Relaxed surfaces of Zr3Sc2N5 (I4/mmm)

Miller indices refer to the conventional cell with roughly a = 3.2 Å, c = 22.8 Å. A slab's termination, or an adsorbate's site, needn't be the most stable one. Unless it was free, the lattice is the bulk crystal's, which may come from another functional.

A (001) slab (5 N, 2 Sc and 3 Zr atoms), relaxed in RPBE with the first 2 atoms held:
10
Lattice="3.2462 0 0 0 3.2462 0 0 0 24.1214" pbc="T T F"
Sc 0 0 12.126
N 1.623 1.623 12.086
N 1.623 1.623 7.438
Zr 0 0 7.615
N 0 0 9.832
Zr 1.623 1.623 9.84
Sc 1.623 1.623 14.315
N 0 0 14.4
Zr 0 0 16.521
N 1.623 1.623 16.656

A (001) slab with H added as an adsorbate (1 H, 20 N, 8 Sc and 12 Zr atoms), relaxed in RPBE with the first 24 atoms held:
41
Lattice="6.4924 0 0 0 6.4924 0 0 0 24.1214" pbc="T T F"
N 1.623 1.623 6.216
N 4.869 1.623 6.216
N 1.623 4.869 6.216
N 4.869 4.869 6.216
Zr 0 0 6.351
Zr 3.246 0 6.351
Zr 0 3.246 6.351
Zr 3.246 3.246 6.351
N 0 0 8.471
N 3.246 0 8.471
N 0 3.246 8.471
N 3.246 3.246 8.471
Sc 1.623 1.623 8.557
Sc 4.869 1.623 8.557
Sc 1.623 4.869 8.557
Sc 4.869 4.869 8.557
Sc 0 0 10.746
Sc 3.246 0 10.746
Sc 0 3.246 10.746
Sc 3.246 3.246 10.746
N 1.623 1.623 10.785
N 4.869 1.623 10.785
N 1.623 4.869 10.785
N 4.869 4.869 10.785
N 0 0 13.04
Zr 1.604 1.604 13.031
Zr 4.888 1.604 13.031
Zr 1.604 4.888 13.031
Zr 4.888 4.888 13.031
N 3.246 0 13.058
N 0 3.246 13.058
N 3.246 3.246 13.082
Zr 3.246 0 15.279
Zr 0 3.246 15.279
Zr 3.246 3.246 15.258
N 1.632 1.632 15.395
N 4.86 1.632 15.395
N 1.632 4.86 15.395
N 4.86 4.86 15.395
Zr 0 0 15.53
H 0 0 17.457

A (001) slab with H added as an adsorbate (1 H, 20 N, 8 Sc and 12 Zr atoms), relaxed in RPBE with the first 24 atoms held:
41
Lattice="6.4924 0 0 0 6.4924 0 0 0 24.1214" pbc="T T F"
N 1.623 1.623 6.188
N 4.869 1.623 6.188
N 1.623 4.869 6.188
N 4.869 4.869 6.188
Zr 0 0 6.365
Zr 3.246 0 6.365
Zr 0 3.246 6.365
Zr 3.246 3.246 6.365
N 0 0 8.582
N 3.246 0 8.582
Zr 1.623 1.623 8.59
Zr 4.869 1.623 8.59
N 0 3.246 8.582
N 3.246 3.246 8.582
Zr 1.623 4.869 8.59
Zr 4.869 4.869 8.59
N 1.623 1.623 10.836
N 4.869 1.623 10.836
N 1.623 4.869 10.836
N 4.869 4.869 10.836
Sc 0 0 10.876
Sc 3.246 0 10.876
Sc 0 3.246 10.876
Sc 3.246 3.246 10.876
N 0 0 13.114
Sc 1.598 1.598 13.075
Sc 4.895 1.598 13.075
Sc 1.598 4.895 13.075
Sc 4.895 4.895 13.075
N 3.246 0 13.168
N 0 3.246 13.168
N 3.246 3.246 13.154
Zr 3.246 3.246 15.247
Zr 3.246 0 15.292
Zr 0 3.246 15.292
N 1.633 1.633 15.368
N 4.86 1.633 15.368
N 1.633 4.86 15.368
N 4.86 4.86 15.368
Zr 0 0 15.504
H 0 0 17.453

A (110) slab (20 N, 8 Sc and 12 Zr atoms), relaxed in RPBE:
40
Lattice="4.5908 0 0 -2.2954 11.4583 0 0 0 21.8862" pbc="T T F"
N 2.295 0 7.461
N 0 2.317 7.488
N 2.295 4.572 7.519
N 0 6.886 7.519
N 2.295 9.141 7.488
Zr 0 0 7.613
Zr 2.295 2.352 7.617
Sc 0 4.618 7.599
Sc 2.295 6.84 7.599
Zr 0 9.107 7.617
N 0 0 9.69
N 2.295 2.345 9.724
N 0 9.113 9.724
N 0 4.594 9.77
Sc 2.295 4.628 9.82
Sc 0 6.83 9.82
N 2.295 6.864 9.77
Zr 2.295 0 9.863
Zr 0 2.339 9.853
Zr 2.295 9.119 9.853
Zr 0 0 12.023
Zr 2.295 2.339 12.033
Zr 0 9.119 12.033
Sc 0 4.628 12.066
N 2.295 4.594 12.116
Sc 2.295 6.83 12.066
N 0 6.864 12.116
N 2.295 0 12.196
N 0 2.345 12.163
N 2.295 9.113 12.163
Zr 2.295 0 14.273
Zr 0 2.352 14.269
Sc 2.295 4.618 14.287
Sc 0 6.84 14.287
Zr 2.295 9.107 14.269
N 0 0 14.425
N 2.295 2.317 14.398
N 0 4.572 14.367
N 2.295 6.886 14.367
N 0 9.141 14.398

A (110) slab with H added as an adsorbate (1 H, 40 N, 16 Sc and 24 Zr atoms), relaxed in RPBE with the first 40 atoms held:
81
Lattice="9.1816 0 0 -2.2954 11.4583 0 0 0 21.8862" pbc="T T F"
N 2.295 0 6.211
N 6.886 0 6.211
N 0 2.317 6.238
N 4.591 2.317 6.238
N 2.295 9.141 6.238
N 6.886 9.141 6.238
Sc 0 4.618 6.349
N 2.295 4.572 6.269
Sc 4.591 4.618 6.349
N 6.886 4.572 6.269
Sc 2.295 6.84 6.349
Sc 6.886 6.84 6.349
N 0 6.886 6.269
N 4.591 6.886 6.269
Zr 0 0 6.363
Zr 4.591 0 6.363
Zr 2.295 2.352 6.367
Zr 6.886 2.352 6.367
Zr 0 9.107 6.367
Zr 4.591 9.107 6.367
N 0 0 8.44
N 4.591 0 8.44
N 2.295 2.345 8.474
N 6.886 2.345 8.474
N 0 4.594 8.52
N 4.591 4.594 8.52
N 2.295 6.864 8.52
N 6.886 6.864 8.52
N 0 9.113 8.474
N 4.591 9.113 8.474
Zr 2.295 0 8.613
Zr 6.886 0 8.613
Zr 0 2.339 8.603
Zr 4.591 2.339 8.603
Sc 2.295 4.628 8.57
Sc 6.886 4.628 8.57
Sc 0 6.83 8.57
Sc 4.591 6.83 8.57
Zr 2.295 9.119 8.603
Zr 6.886 9.119 8.603
Zr 0 0.024 10.777
Zr 4.591 0.005 10.767
Zr 2.26 2.34 10.793
Zr 6.923 2.34 10.794
Sc 0 4.598 10.835
Sc 4.591 4.623 10.816
Sc 2.293 6.829 10.817
Sc 6.889 6.826 10.817
Zr -0.002 9.127 10.78
Zr 4.593 9.126 10.78
N 0 2.339 10.905
N 4.591 2.344 10.917
N 2.293 4.591 10.873
N 6.888 4.591 10.873
N 0 6.868 10.866
N 4.591 6.866 10.866
N 2.296 9.115 10.917
N 6.887 9.113 10.916
N 2.295 0.004 10.956
N 6.887 0.003 10.956
Zr 2.289 0.004 13.037
Zr 6.894 0.004 13.037
Zr 4.591 2.355 13.016
Sc 2.298 4.623 13.049
Sc 6.883 4.622 13.05
Sc 0.001 6.835 13.037
Sc 4.59 6.84 13.038
Zr 2.296 9.106 13.021
Zr 6.888 9.1 13.019
N 2.305 2.311 13.117
N 6.876 2.31 13.117
N 0.001 4.584 13.108
N 4.591 4.569 13.115
N 2.296 6.889 13.113
N 6.886 6.884 13.112
N -0.002 9.149 13.143
N 4.594 9.146 13.145
N 6.887 11.445 13.116
N 4.591 0.004 13.166
Zr 0 2.376 13.267
H -0.001 2.227 15.226

A (110) slab with H added as an adsorbate (1 H, 40 N, 16 Sc and 24 Zr atoms), relaxed in RPBE with the first 40 atoms held:
81
Lattice="9.1816 0 0 -2.2954 11.4583 0 0 0 21.8862" pbc="T T F"
N 2.295 0 6.211
N 6.886 0 6.211
N 0 2.317 6.238
N 4.591 2.317 6.238
N 2.295 9.141 6.238
N 6.886 9.141 6.238
Sc 0 4.618 6.349
N 2.295 4.572 6.269
Sc 4.591 4.618 6.349
N 6.886 4.572 6.269
Sc 2.295 6.84 6.349
Sc 6.886 6.84 6.349
N 0 6.886 6.269
N 4.591 6.886 6.269
Zr 0 0 6.363
Zr 4.591 0 6.363
Zr 2.295 2.352 6.367
Zr 6.886 2.352 6.367
Zr 0 9.107 6.367
Zr 4.591 9.107 6.367
N 0 0 8.44
N 4.591 0 8.44
N 2.295 2.345 8.474
N 6.886 2.345 8.474
N 0 4.594 8.52
N 4.591 4.594 8.52
N 2.295 6.864 8.52
N 6.886 6.864 8.52
N 0 9.113 8.474
N 4.591 9.113 8.474
Zr 2.295 0 8.613
Zr 6.886 0 8.613
Zr 0 2.339 8.603
Zr 4.591 2.339 8.603
Sc 2.295 4.628 8.57
Sc 6.886 4.628 8.57
Sc 0 6.83 8.57
Sc 4.591 6.83 8.57
Zr 2.295 9.119 8.603
Zr 6.886 9.119 8.603
Zr 0.032 0 10.775
Zr 4.559 0 10.777
Zr 2.295 2.303 10.794
Zr 6.886 2.332 10.781
Sc 0.004 4.624 10.817
Sc 4.587 4.626 10.817
Sc 2.292 6.834 10.817
Sc 6.89 6.832 10.818
Zr 4.591 9.126 10.781
Zr 0 9.155 10.794
N 2.295 0 10.949
N 0 2.342 10.923
N 4.59 2.342 10.923
N 2.295 4.591 10.867
N 6.886 4.591 10.869
N 0 6.867 10.868
N 4.591 6.867 10.868
N 2.295 9.116 10.923
N 6.887 9.116 10.923
N 6.886 0 10.955
Zr 6.887 0 13.024
Zr 0.001 2.354 13.03
Zr 4.589 2.356 13.031
Sc 2.295 4.618 13.034
Sc 6.886 4.618 13.039
Sc 0 6.839 13.034
Sc 4.591 6.84 13.039
Zr 2.296 9.103 13.031
Zr 6.886 9.103 13.031
N 4.597 0 13.13
N 9.172 0 13.128
N 2.294 2.321 13.113
N 6.886 2.311 13.148
N 0.001 4.57 13.111
N 4.59 4.571 13.114
N 2.294 6.888 13.112
N 6.888 6.887 13.114
N 0 9.14 13.115
N 4.591 9.146 13.149
Zr 0.002 11.456 13.266
H 2.287 0.008 15.233
